Relaxed crystal structures

YHf3N4 (P63/mmc), relaxed in r2SCAN:
{"group": "P6_3/mmc", "cell": {"a": 3.242, "c": 21.489}, "sites": [["Y", "2c", "1/3", "2/3", 0.25], ["Hf", "2a", 0, 0, 0], ["Hf", "4f", "1/3", "2/3", 0.6217], ["N", "4e", 0, 0, 0.1772], ["N", "4f", "1/3", "2/3", 0.0603]]}

YHf3N4 (C2/m), relaxed in r2SCAN:
{"group": "C2/m", "cell": {"a": 10.809, "b": 3.248, "c": 5.646, "beta": 100.12}, "sites": [["Y", "2a", 0, 0, 0], ["Hf", "2d", 0, 0.5, 0.5], ["Hf", "4i", 0.2515, 0, 0.7484], ["N", "4i", 0.1284, 0, 0.3883], ["N", "4i", 0.3662, 0, 0.135]]}

CaHf3N4 (P63/mmc), relaxed in r2SCAN:
{"group": "P6_3/mmc", "cell": {"a": 3.228, "c": 21.707}, "sites": [["Ca", "2c", "1/3", "2/3", 0.25], ["Hf", "2a", 0, 0, 0], ["Hf", "4f", "1/3", "2/3", 0.6215], ["N", "4e", 0, 0, 0.175], ["N", "4f", "1/3", "2/3", 0.0603]]}

HoY3N4 (Pm-3m), relaxed in r2SCAN:
{"group": "Pm-3m", "cell": {"a": 4.885}, "sites": [["Ho", "1a", 0, 0, 0], ["Y", "3c", 0, 0.5, 0.5], ["N", "1b", 0.5, 0.5, 0.5], ["N", "3d", 0.5, 0, 0]]}

Y3ZrN4 (Cmmm), relaxed in r2SCAN:
{"group": "Cmmm", "cell": {"a": 6.807, "b": 9.591, "c": 3.39}, "sites": [["Y", "2a", 0, 0, 0], ["Y", "4f", 0.25, 0.25, 0.5], ["Zr", "2b", 0.5, 0, 0], ["N", "4h", 0.2637, 0, 0.5], ["N", "4i", 0, 0.2587, 0]]}

CaHf3N4 (C2/m), relaxed in r2SCAN:
{"group": "C2/m", "cell": {"a": 10.792, "b": 3.236, "c": 5.633, "beta": 100.34}, "sites": [["Ca", "2a", 0, 0, 0], ["Hf", "2d", 0, 0.5, 0.5], ["Hf", "4i", 0.2531, 0, 0.7513], ["N", "4i", 0.1285, 0, 0.3897], ["N", "4i", 0.3642, 0, 0.1383]]}

CaHf3N4 (R-3m), relaxed in r2SCAN:
{"group": "R-3m", "cell": {"a": 3.233, "c": 32.427}, "sites": [["Ca", "3a", 0, 0, 0], ["Hf", "3b", 0, 0, 0.5], ["Hf", "6c", 0, 0, 0.7521], ["N", "6c", 0, 0, 0.3829], ["N", "6c", 0, 0, 0.1264]]}

YHf3N4 (R-3m), relaxed in r2SCAN:
{"group": "R-3m", "cell": {"a": 3.248, "c": 32.064}, "sites": [["Y", "3a", 0, 0, 0], ["Hf", "3b", 0, 0, 0.5], ["Hf", "6c", 0, 0, 0.7523], ["N", "6c", 0, 0, 0.3807], ["N", "6c", 0, 0, 0.1262]]}
